Relaxed structures: amorphous SiO2/HfO2 with an oxide layer of 75% Ga and 25% Po

Each slab has the added oxide between SiO2 below and HfO2 above. Learned potentials melted, quenched and relaxed it. DFT then relaxed only its middle, for up to 12 steps.

A slab (Ga6Hf24O109Po2Si24), relaxed in r2SCAN:
165
Lattice="10.5 0 0 0 10.5 0 0 0 29" pbc="T T F"
O 4.413 2.258 5.306
O 3.94 5.146 5.356
O 2.058 3.404 5.495
O 4.41 7.723 5.611
O 5.436 10.142 5.698
O 2.868 0.084 5.767
Si 3.628 3.621 5.84
O 1.858 6.798 5.766
O 9.622 7.086 5.814
O 0.536 1.276 6.004
O 7.02 7.79 5.972
Si 4.308 0.776 6.055
Si 3.434 6.524 6.092
O 0.703 9.109 6.185
O 10.113 3.799 6.336
Si 5.616 8.594 6.261
Si 0.883 2.815 6.424
O 7.891 5.193 6.445
Si 0.564 7.515 6.442
Si 1.424 10.497 6.503
Si 8.194 6.815 6.566
Si 8.693 3.921 7.109
O 8.135 2.381 7.157
O 3.928 3.719 7.429
O 4.317 1.161 7.647
O 3.536 6.479 7.702
O 1.507 2.741 7.941
O 5.439 8.671 7.878
O 0.491 7.145 8.039
O 1.609 0.13 8.125
O 8.406 7.182 8.146
O 6.822 0.281 8.175
Si 7.302 1.797 8.441
Si 4.563 2.6 8.384
O 6.127 2.892 8.481
O 8.848 4.271 8.67
Si 1.221 1.483 8.928
Si 6.03 9.64 9.029
Si 9.74 7.282 9.085
O 10.169 1.329 9.345
Si 3.513 6.002 9.264
O 2.45 4.833 9.657
O 4.971 5.521 9.806
O 4.062 2.818 9.886
O 5.068 0.025 9.988
O 7.853 1.821 9.978
O 6.817 8.652 10.036
O 9.813 6.037 10.098
O 9.85 8.527 10.119
Si 8.927 4.716 10.19
O 3.151 7.364 10.188
O 1.817 2.04 10.32
Si 2.68 3.422 10.493
Si 9.344 1.917 10.638
O 7.463 5.093 10.723
O 9.635 3.503 10.97
Si 5.935 5.345 11.116
Si 3.067 8.114 11.579
Si 6.709 8.236 11.607
O 3.307 9.693 11.574
Si 4.763 10.473 11.57
Si 9.777 8.188 11.741
O 5.865 6.845 11.803
O 9.558 1.162 12.012
O 2.56 3.782 12.041
O 5.498 4.084 12.046
O 0.177 6.961 12.248
O 8.197 8.081 12.152
O 4.722 1.421 12.257
O 5.801 9.429 12.298
O 10.496 9.311 12.668
Si 5.348 2.76 12.997
O 2.815 7.545 12.983
O 6.708 2.337 13.729
Hf 10.226 0.546 13.786
Hf 2.134 3.668 13.942
Hf 0.918 7.656 14.009
O 1.016 2.111 14.128
O 4.207 3.209 14.122
O 1.483 5.485 14.35
O 8.367 10.419 14.438
O 4.787 6.086 14.596
O 1.1 9.77 14.745
O 9.84 7.007 14.971
O 6.857 7.99 15.342
O 9.159 2.146 15.362
Ga 4.692 4.49 15.45
Po 7.36 1.274 15.472
Po 4.873 7.778 15.63
O 2.115 7.555 15.932
Ga 1.464 5.639 16.237
O 6.131 3.923 16.329
O 2.992 4.332 16.271
Hf 8.527 7.532 16.309
O 0.219 4.183 16.52
O 9.87 9.043 16.63
Hf 1.667 9.464 16.663
Ga 10.255 2.456 16.814
O 3.471 10.066 17.043
O 5.18 6.78 17.319
O 8.274 5.761 17.413
O 0.635 0.952 17.515
O 8.113 0.773 17.689
O 0.61 6.273 17.799
O 4.34 2.028 17.885
Hf 6.419 4.926 18.006
Ga 3.431 3.57 18.056
Ga 9.834 4.881 18.148
O 7.903 8.355 18.176
Hf 9.446 9.752 18.41
O 9.661 3.023 18.599
O 1.093 9.034 18.573
O 4.51 4.878 18.711
Hf 4.285 0.314 18.855
O 1.849 3.441 18.919
O 7.073 3.54 19.133
O 4.532 8.818 19.092
Hf 7.791 1.806 19.439
Hf 4.464 6.954 19.414
Hf 0.974 1.831 19.455
Hf 0.792 7.317 19.521
Ga 8.118 7.268 19.706
O 6.427 6.306 19.793
O 2.59 0.688 19.883
O 6.165 0.683 19.851
O 9.642 0.767 19.934
O 9.596 5.895 19.856
O 2.591 6.442 19.919
O 9.603 8.459 19.977
O 0.91 1.94 21.593
O 4.411 1.938 21.591
O 7.911 1.938 21.591
O 0.91 7.191 21.601
O 4.409 7.189 21.595
O 7.915 7.188 21.598
O 0.912 4.665 21.793
O 4.411 4.664 21.791
O 7.914 4.663 21.791
O 0.913 9.913 21.79
O 4.413 9.912 21.788
O 7.916 9.911 21.79
Hf 2.663 0.527 22.076
Hf 6.165 0.526 22.075
Hf 9.664 0.527 22.077
Hf 2.662 5.779 22.084
Hf 6.163 5.777 22.082
Hf 9.663 5.779 22.085
Hf 0.911 3.191 23.179
Hf 4.412 3.189 23.177
Hf 7.913 3.189 23.177
Hf 0.912 8.444 23.183
Hf 4.413 8.442 23.179
Hf 7.915 8.441 23.181
O 2.664 1.896 23.547
O 6.162 1.897 23.545
O 9.66 1.895 23.55
O 2.661 4.337 23.607
O 6.162 4.337 23.605
O 9.662 4.336 23.607
O 2.668 7.148 23.555
O 6.16 7.148 23.55
O 9.661 7.146 23.559
O 2.662 9.589 23.603
O 6.164 9.589 23.602
O 9.665 9.588 23.606

A slab (Ga6Hf24O109Po2Si24), relaxed in r2SCAN:
165
Lattice="10.5 0 0 0 10.5 0 0 0 29" pbc="T T F"
O 0.461 9.756 5.234
O 0.655 1.933 5.34
O 9.621 7.134 5.43
O 3.019 0.403 5.667
O 9.746 4.379 5.734
Si 1.363 0.512 5.844
Si 9.87 8.713 5.928
O 8.379 9.39 5.918
Si 10.28 2.947 6.325
O 5.738 10.232 6.347
Si 9.252 5.818 6.377
Si 4.124 10.233 6.725
O 7.651 5.815 6.783
O 3.642 8.702 6.785
O 8.962 2.128 6.863
O 4.944 6.432 6.861
Si 7.14 9.61 6.975
O 2.16 6.698 7.324
O 0.056 8.493 7.381
O 1.25 0.537 7.46
Si 3.674 7.267 7.496
O 0.745 3.134 7.64
Si 6.43 6.566 7.575
O 6.796 8.162 7.638
O 10.139 5.967 7.734
Si 0.728 7.141 7.976
O 7.773 0.113 8.088
O 4.055 0.388 8.218
Si 8.644 1.46 8.315
Si 0.999 1.764 8.497
O 6.143 5.999 9.097
O 3.961 7.389 9.091
O 10.041 1.378 9.153
O 7.622 2.257 9.308
O 2.23 1.797 9.516
Si 3.13 0.409 9.569
O 0.911 7.385 9.582
O 2.044 9.698 9.574
Si 5.068 6.722 10.084
Si 1.104 8.735 10.457
Si 7.073 2.082 10.814
O 10.086 9.332 10.758
O 3.943 0.393 10.915
O 4.553 5.397 10.854
O 5.711 2.955 10.972
O 5.652 7.791 11.107
O 6.773 0.599 11.431
Si 5.511 4.404 11.685
O 8.273 2.611 11.812
O 7.082 4.89 11.928
O 1.786 8.592 11.931
Ga 5.11 0.288 12.241
O 1.337 0.7 12.45
O 9.738 4.752 12.449
Po 9.143 10.003 12.403
O 1.668 3.584 12.616
Si 8.292 4.037 12.58
O 8.123 8.377 12.65
Ga 6.333 7.933 12.775
Ga 2.404 2.01 13.06
O 4.764 4.334 13.086
Si 1.602 9.718 13.109
O 4.292 1.677 13.313
Si 0.629 4.596 13.256
O 5.335 9.393 13.401
O 1.243 6.052 13.538
O 0.1 9.401 13.785
O 6.397 6.48 13.917
O 2.832 9.87 14.079
O 8.129 3.728 14.186
O 3.671 7.065 14.431
O 0.194 3.942 14.809
Hf 4.779 5.297 14.78
Si 2.136 6.591 14.795
Si 4.323 2.07 14.957
O 2.649 2.296 15.004
Ga 7.511 6.527 15.407
O 4.996 3.401 15.489
Si 9.111 3.822 15.497
O 2.674 5.147 15.496
Po 4.35 9.208 15.457
O 1.372 7.684 15.614
O 6.427 8.79 15.587
O 4.958 0.788 15.715
O 8.721 7.867 15.677
Ga 1.757 3.632 16.003
Ga 0.166 9.008 16.118
O 8.797 5.272 16.16
O 5.979 5.866 16.302
O 9.02 10.12 16.382
O 1.353 10.387 16.416
O 9.145 2.572 16.471
Si 7.741 9.021 16.529
O 1.24 2.912 17.538
O 7.002 10.273 17.615
O 4.27 7.701 17.672
O 3.825 10.185 17.746
O 3.769 2.241 17.849
O 0.778 5.837 17.834
O 7.566 7.898 17.8
Hf 2.063 0.844 17.927
Hf 8.678 1.096 17.867
O 10.347 8.305 17.89
O 7.029 2.349 18.074
Hf 5.378 1.003 18.233
O 3.461 5.237 18.233
Hf 9.28 6.38 18.177
Hf 5.426 6.102 18.268
O 7.39 5.523 18.494
O 0.09 0.857 18.625
Si 2.019 5.806 18.841
O 9.439 4.595 19.248
Hf 3.756 8.739 19.29
Hf 0.303 3.086 19.427
O 1.975 9.796 19.401
Hf 3.687 3.449 19.482
Hf 7.422 3.759 19.482
Hf 7.135 8.867 19.528
O 5.454 4.491 19.566
Hf 0.013 9.287 19.57
O 8.673 10.129 19.567
O 5.437 9.937 19.652
O 2.23 7.15 19.759
O 2.075 2.018 19.93
O 8.919 2.24 19.855
O 1.815 4.532 19.857
O 5.543 7.359 19.9
O 9.043 7.456 19.932
O 5.262 2.014 19.96
O 0.235 3.242 21.564
O 3.732 3.244 21.561
O 7.233 3.245 21.562
O 0.237 8.495 21.557
O 3.735 8.494 21.559
O 7.237 8.495 21.558
O 0.234 0.716 21.758
O 3.734 0.717 21.754
O 7.236 0.719 21.756
O 0.231 5.967 21.758
O 3.735 5.967 21.757
O 7.232 5.967 21.756
Hf 1.984 1.831 22.046
Hf 5.485 1.831 22.043
Hf 8.986 1.832 22.047
Hf 1.983 7.081 22.042
Hf 5.484 7.082 22.043
Hf 8.982 7.081 22.044
Hf 0.233 4.495 23.148
Hf 3.733 4.494 23.146
Hf 7.231 4.495 23.146
Hf 0.234 9.742 23.145
Hf 3.734 9.745 23.144
Hf 7.235 9.745 23.144
O 1.984 3.199 23.518
O 5.483 3.198 23.516
O 8.985 3.2 23.519
O 1.983 8.449 23.513
O 8.984 8.45 23.515
O 5.486 8.451 23.514
O 1.985 0.39 23.571
O 5.483 0.391 23.568
O 8.983 0.391 23.573
O 1.983 5.64 23.569
O 5.483 5.641 23.57
O 8.98 5.641 23.572

A slab (Ga6Hf24O109Po2Si24), relaxed in r2SCAN:
165
Lattice="10.5 0 0 0 10.5 0 0 0 29" pbc="T T F"
O 3.448 8.718 5.279
O 0.634 7.739 5.434
O 6.03 9.548 5.409
O 8.596 8.468 5.767
O 4.009 0.845 5.875
O 7.993 0.663 6.04
Si 2.166 7.961 6.005
Si 4.506 9.771 5.99
O 9.42 3.087 6.159
O 2.666 6.396 6.231
Si 7.485 9.611 6.182
O 3.148 3.468 6.343
O 9.349 5.873 6.25
Si 9.773 7.464 6.323
O 10.472 0.589 6.425
Si 9.185 1.55 6.718
Si 3.411 1.947 6.938
Si 2.521 4.906 6.939
Si 9.834 4.478 6.964
O 0.948 4.583 7.113
O 1.863 9.152 7.119
Si 1.078 0.036 7.481
O 2.069 1.305 7.596
O 4.611 9.432 7.588
O 7.209 9.273 7.745
O 10.144 7.732 7.9
O 4.399 2.02 8.235
O 8.902 1.745 8.319
O 3.348 5.159 8.296
O 9.188 4.302 8.453
Si 5.838 8.989 8.543
O 0.243 10.16 8.82
O 5.655 7.423 8.931
Si 10.464 8.597 9.226
Si 9.212 2.973 9.361
Si 4.319 2.191 9.848
O 6.573 5.052 9.759
Si 3.159 4.947 9.895
O 1.111 7.737 10.019
O 5.911 9.644 10.037
O 3.291 3.379 10.125
Si 5.736 6.379 10.13
O 0.134 3.135 10.158
O 9.37 8.31 10.434
O 8.148 3.051 10.546
O 3.681 0.915 10.633
O 5.686 2.656 10.566
O 4.268 5.871 10.62
O 1.774 5.208 10.659
Si 6.771 3.835 10.847
O 9.882 5.71 11.006
Si 0.412 4.453 11.093
Si 10.464 7.249 11.152
O 6.388 7.273 11.334
Si 5.955 8.897 11.498
Si 3.17 0.923 12.17
O 4.497 8.822 12.171
O 6.76 4.519 12.297
O 7.09 9.561 12.433
O 1.892 10.412 12.383
O 2.547 2.398 12.55
O 0.435 3.943 12.642
O 0.556 7.493 12.589
O 9.642 9.838 12.997
O 4.478 0.848 13.149
Ga 7.056 6.086 13.234
O 8.378 7.364 13.161
Si 8.28 8.97 13.386
Si 0.595 10.411 13.406
Si 1.28 2.831 13.456
O 0.411 1.498 13.805
Ga 4.147 8.026 13.766
O 5.307 6.508 13.876
O 2.712 6.837 14.202
Po 3.922 4.933 14.263
Ga 1.008 7.543 14.309
O 5.195 3.168 14.412
Si 4.888 1.577 14.547
O 1.128 9.464 14.647
O 1.888 3.582 14.777
O 7.595 5.339 14.884
O 7.929 9.145 14.947
O 3.93 9.146 15.119
O 6.198 1.046 15.332
O 3.534 1.379 15.487
Po 7.836 3.078 15.662
O 10.373 7.213 15.677
Ga 8.984 6.051 15.776
Hf 2.563 10.086 16.116
Ga 7.507 10.385 16.142
O 9.512 4.209 16.19
O 4.075 4.928 16.222
O 8.751 1.309 16.285
Ga 2.37 2.678 16.338
O 1.26 1.191 16.58
O 6.814 3.12 17.509
O 8.974 6.329 17.648
O 1.565 3.508 17.741
O 1.309 9.364 17.659
O 9.159 9.639 17.662
O 3.743 10.087 17.739
O 6.581 10.193 17.717
O 4.007 2.66 17.79
O 6.243 6.152 17.81
Hf 10.226 0.888 17.956
Hf 5.18 4.566 17.985
O 1.107 6.293 17.976
Hf 10.321 7.944 18.069
Hf 10.32 4.616 18.221
Hf 5.025 0.991 18.292
O 9.57 2.743 18.302
O 3.62 4.761 19.273
Hf 7.5 6.368 19.332
Hf 2.509 2.843 19.421
O 3.516 7.984 19.414
Hf 7.705 9.64 19.375
Hf 2.516 9.688 19.395
Hf 7.877 2.795 19.476
Hf 2.425 6.387 19.482
O 8.88 7.96 19.521
O 8.78 0.874 19.575
O 1.089 1.101 19.564
O 8.797 4.682 19.598
O 3.621 1.032 19.765
O 6.289 1.241 19.825
O 6.276 4.404 19.794
O 1.07 4.488 19.924
O 0.979 8.117 19.852
O 6.4 8.091 19.894
O 2.18 2.821 21.506
O 7.429 2.811 21.507
O 2.182 6.309 21.501
O 7.431 6.313 21.504
O 2.182 9.812 21.506
O 7.432 9.807 21.507
O 4.904 2.81 21.7
O 10.152 2.815 21.698
O 4.906 6.31 21.697
O 10.155 6.313 21.694
O 4.906 9.809 21.698
O 10.157 9.816 21.7
Hf 0.77 1.066 21.99
Hf 6.021 1.06 21.991
Hf 0.773 4.564 21.988
Hf 6.021 4.562 21.99
Hf 0.773 8.062 21.985
Hf 6.024 8.06 21.99
Hf 3.436 2.812 23.089
Hf 8.686 2.812 23.09
Hf 3.437 6.309 23.086
Hf 8.689 6.311 23.088
Hf 3.437 9.809 23.088
Hf 8.688 9.81 23.089
O 2.143 1.067 23.459
O 4.583 1.058 23.513
O 7.393 1.061 23.46
O 9.834 1.063 23.515
O 2.145 4.567 23.463
O 4.586 4.56 23.514
O 7.396 4.564 23.46
O 9.837 4.562 23.513
O 2.146 8.061 23.457
O 4.586 8.059 23.514
O 7.396 8.062 23.464
O 9.838 8.06 23.51

A slab (Ga6Hf24O109Po2Si24), relaxed in r2SCAN:
165
Lattice="10.5 0 0 0 10.5 0 0 0 29" pbc="T T F"
O 0.962 0.732 5.435
O 6.463 9.793 5.382
O 8.982 10.395 5.443
O 8.366 7.775 5.62
O 3.79 0.089 5.663
O 9.45 2.54 5.683
O 7.145 3.904 5.763
Si 9.97 1.032 6.043
O 9.337 5.275 5.993
Si 7.912 9.303 5.961
O 4.889 5.607 6.066
O 4.597 8.189 6.11
Si 5.062 9.721 6.22
Si 2.286 0.317 6.299
O 4.737 3.018 6.306
Si 8.681 3.822 6.33
Si 5.747 4.28 6.497
Si 9.066 6.73 6.674
Si 4.341 6.861 6.971
O 0.046 7.358 7.005
O 1.889 9.407 7.011
O 2.49 1.681 7.173
O 2.732 6.909 7.316
Si 3.699 2.698 7.495
Si 1.471 7.931 7.568
O 7.829 9.237 7.594
O 9.979 0.842 7.659
O 5.452 10.163 7.759
O 8.011 6.479 7.934
O 8.748 3.639 7.95
O 3.157 4.156 8.036
O 6.177 4.528 8.048
O 5.326 6.929 8.28
Si 6.807 9.943 8.649
O 4.516 2.015 8.714
O 0.675 4.201 8.674
Si 6.609 5.971 8.655
O 1.268 8.135 9.147
O 7.704 0.7 9.165
Si 9.347 0.805 9.157
Si 9.728 3.715 9.224
Si 2.144 4.073 9.354
O 9.727 2.219 9.875
O 6.436 9.002 9.902
O 9.975 10.02 9.931
Si 3.635 1.654 10.025
O 2.317 2.575 9.961
O 3.084 0.126 10.063
O 6.731 5.974 10.232
O 9.31 4.844 10.289
Si 0.325 8.694 10.33
O 2.349 4.999 10.687
O 9.842 7.489 10.752
O 4.058 8.515 11.181
O 4.558 1.894 11.328
Si 5.653 8.852 11.291
Si 9.63 6.004 11.385
Si 2.898 9.654 11.352
O 1.408 9.09 11.49
Si 6.786 6.145 11.826
O 6.253 7.663 12.209
O 5.84 10.206 12.155
Si 1.865 4.921 12.286
O 0.379 5.596 12.286
O 8.316 6.072 12.31
O 5.851 5.088 12.541
Si 4.76 0.864 12.56
O 3.341 0.005 12.697
O 1.728 3.389 12.851
O 2.75 5.822 13.309
O 5.275 1.594 13.849
O 10.204 8.995 14.049
Ga 5.756 4.952 14.312
Ga 1.105 2.782 14.445
Po 4.7 8.104 14.582
Ga 9.794 0.026 14.883
O 9.889 3.506 14.877
O 8.146 0.872 15.027
O 6.757 3.568 14.971
O 4.202 4.285 15.005
Ga 2.617 5.353 15.108
O 5.936 6.662 15.06
O 0.769 1.094 15.205
O 8.401 6.682 15.17
Hf 4.971 2.476 15.545
Hf 9.964 7.68 15.504
O 5.756 9.465 15.492
O 3.257 1.63 15.61
O 0.824 6.207 15.597
Hf 8.361 2.764 15.829
O 1.747 3.851 15.818
O 3.355 6.991 15.95
Ga 0.113 4.656 16.39
O 2.31 9.239 16.443
O 9.295 9.536 16.482
Hf 7.382 10.132 16.706
Hf 2.131 0.652 16.813
O 6.129 1.43 16.934
Hf 7.423 6.314 16.9
O 8.686 4.575 17.029
O 5.921 4.996 17.105
O 9.233 1.804 17.325
Si 2.86 7.933 17.253
O 9.393 7.207 17.511
O 6.882 8.241 17.616
O 4.198 8.205 18.055
O 0.378 4.431 18.208
O 3.571 4.415 18.203
O 1.67 7.434 18.225
O 3.738 0.933 18.254
O 1.115 0.832 18.553
O 7.598 0.212 18.66
Hf 5.802 1.246 19.014
O 7.096 3.154 19.044
Hf 5.537 4.567 18.974
O 7.307 5.908 19.04
Hf 10.383 7.801 19.049
Hf 9.543 0.993 19.075
Hf 8.828 4.427 19.185
Hf 5.718 8.006 19.27
Po 2.06 4.766 19.439
Ga 2.678 1.421 19.674
O 9.995 9.61 19.791
O 4.751 2.72 19.889
O 9.695 2.761 19.919
O 9.989 6.115 19.919
O 4.847 6.288 19.884
O 5.306 9.87 19.858
O 1.832 2.917 20.093
O 3.332 1.013 21.5
O 8.585 1.019 21.486
O 3.333 4.503 21.507
O 8.585 4.515 21.486
O 3.335 8.001 21.5
O 8.588 8.013 21.484
O 0.61 1.015 21.696
O 5.856 1.015 21.684
O 0.611 4.513 21.699
O 5.858 4.513 21.689
O 0.613 8.016 21.691
O 5.859 8.011 21.68
Hf 4.738 2.763 21.986
Hf 9.995 2.765 21.978
Hf 4.741 6.261 21.985
Hf 9.996 6.265 21.974
Hf 4.742 9.761 21.977
Hf 9.997 9.765 21.975
Hf 2.078 1.011 23.087
Hf 7.326 1.016 23.069
Hf 2.076 4.51 23.091
Hf 7.33 4.516 23.071
Hf 2.078 8.01 23.085
Hf 7.329 8.014 23.066
O 8.617 2.769 23.443
O 8.617 6.269 23.438
O 3.369 9.756 23.448
O 8.617 9.766 23.436
O 0.926 2.762 23.515
O 3.369 2.755 23.464
O 6.178 2.765 23.505
O 0.925 6.265 23.511
O 3.368 6.26 23.459
O 6.178 6.268 23.505
O 0.927 9.763 23.512
O 6.178 9.765 23.499

A slab (Ga6Hf24O109Po2Si24), relaxed in r2SCAN:
165
Lattice="10.5 0 0 0 10.5 0 0 0 29" pbc="T T F"
O 3.967 4.629 5.24
O 3.258 1.998 5.475
O 1.226 3.705 5.531
O 4.621 7.228 5.573
Si 2.859 3.557 5.835
O 6.643 5.344 5.903
Si 5.016 5.669 5.987
O 6.356 9.007 6.237
O 9.648 1.973 6.303
O 9.304 4.615 6.283
O 8.404 7.239 6.341
O 3.869 9.921 6.292
Si 10.417 3.417 6.513
Si 4.815 8.59 6.507
O 8.76 9.915 6.464
Si 3.644 0.997 6.722
Si 8.084 5.656 6.667
Si 7.81 8.662 6.869
Si 8.967 0.831 7.252
O 5.014 1.647 7.31
O 2.965 3.715 7.446
O 4.716 5.544 7.564
O 7.546 1.38 7.81
O 2.458 1.23 7.864
O 0.539 3.223 8.032
O 4.599 8.04 8.036
O 2.336 6.853 8.22
O 8.011 5.58 8.296
Si 2.073 2.758 8.398
O 9.85 0.458 8.546
Si 6.07 1.26 8.457
Si 3.93 6.607 8.462
O 7.625 8.585 8.502
O 5.637 10.237 8.826
O 10.43 6.488 9.02
Si 8.706 6.888 9.056
O 0.984 8.976 9.112
Si 1.251 7.392 9.319
O 6.047 2.275 9.739
Si 0.155 10.2 9.696
O 2.489 2.761 9.946
O 4.209 6.155 9.964
Si 5.129 10.077 10.394
O 1.161 0.644 10.503
O 8.307 6.688 10.597
O 3.866 0.576 10.696
O 7.808 4.004 10.762
O 9.631 9.633 10.85
Si 2.499 1.44 10.903
O 1.624 7.244 10.862
Si 6.422 3.198 11.03
O 4.791 8.655 11.062
O 6.476 0.007 11.238
O 5.216 4.204 11.366
Si 8.556 5.291 11.442
Si 4.12 5.395 11.384
O 10.111 5.041 11.701
O 2.688 4.818 11.762
Ga 1.22 5.849 11.94
O 2.296 1.825 12.437
Si 9.485 9.882 12.415
O 6.603 2.363 12.458
O 4.531 6.515 12.519
Si 4.474 8.126 12.576
O 9.091 0.98 12.686
O 7.758 5.582 12.827
O 3.071 8.826 13.015
O 8.1 9.224 13.042
Po 6.691 0.425 13.165
O 0.128 9.33 13.399
O 1.022 6.61 13.697
O 5.49 8.568 13.801
Si 1.885 2.206 13.947
O 9.204 3.377 14.025
Si 9.426 1.802 14.118
O 1.565 3.754 14.098
O 0.473 1.443 14.427
Hf 1.731 8.582 14.384
Hf 7.785 4.665 14.557
Po 8.839 7.667 14.694
O 3.129 1.632 14.819
Ga 0.633 5.108 14.776
O 8.165 1.203 14.996
O 7.126 6.665 15.113
O 3.294 7.282 15.242
O 9.438 5.627 15.369
O 6.558 3.504 15.527
Hf 5.359 7.586 15.716
O 8.214 8.96 16.062
O 2.057 9.834 16.078
O 0.926 7.609 16.151
O 1.764 5.179 16.337
Ga 7.112 1.965 16.448
O 5.019 5.73 16.418
Si 2.282 6.712 16.391
Hf 3.623 0.678 16.464
O 4.891 9.401 16.506
O 5.313 1.699 17.055
O 9.968 3.539 17.539
O 2.581 2.091 17.566
Hf 5.091 4.197 17.575
O 7.901 0.818 17.729
O 2.89 7.337 17.775
O 6.447 7.806 17.806
O 6.921 3.34 18.023
Hf 1.424 9.134 18.043
Hf 7.986 9.294 18.047
Hf 1.346 3.786 18.07
O 9.932 8.521 18.174
O 3.274 4.556 18.401
Ga 4.983 9.047 18.459
O 3.43 10.135 18.456
Ga 8.607 3.83 18.673
O 1.054 0.201 19.063
O 0.998 5.543 19.092
O 8.427 5.62 19.096
O 5.345 5.471 19.176
O 6.322 10.1 19.173
Hf 6.524 1.6 19.343
Hf 2.668 1.299 19.479
Hf 3.22 6.283 19.484
Ga 6.747 6.64 19.476
Hf 10.041 6.898 19.461
O 4.69 2.331 19.756
O 1.427 2.857 19.85
O 1.397 7.931 19.831
O 4.579 7.859 19.846
O 8.136 8.002 19.855
O 8.201 2.611 19.973
O 3.005 1.454 21.528
O 6.502 1.456 21.527
O 10.001 1.454 21.524
O 3.005 6.704 21.527
O 6.498 6.705 21.529
O 10.003 6.703 21.524
O 3.006 3.981 21.719
O 6.5 3.982 21.721
O 10.005 3.979 21.719
O 3.006 9.231 21.72
O 6.501 9.233 21.718
O 10.003 9.231 21.719
Hf 1.255 2.865 22.007
Hf 4.753 2.864 22.011
Hf 8.252 2.866 22.008
Hf 1.253 8.117 22.005
Hf 4.754 8.114 22.009
Hf 8.252 8.117 22.008
Hf 3.006 0.2 23.111
Hf 6.504 0.202 23.11
Hf 10.004 0.204 23.108
Hf 3.005 5.451 23.11
Hf 6.502 5.45 23.112
Hf 10.005 5.451 23.107
O 1.25 1.497 23.481
O 4.757 1.495 23.487
O 8.255 1.496 23.483
O 1.256 4.303 23.534
O 4.752 4.301 23.542
O 8.253 4.301 23.534
O 1.251 6.745 23.477
O 4.753 6.744 23.485
O 8.255 6.742 23.478
O 1.256 9.555 23.532
O 4.754 9.552 23.538
O 8.252 9.553 23.534
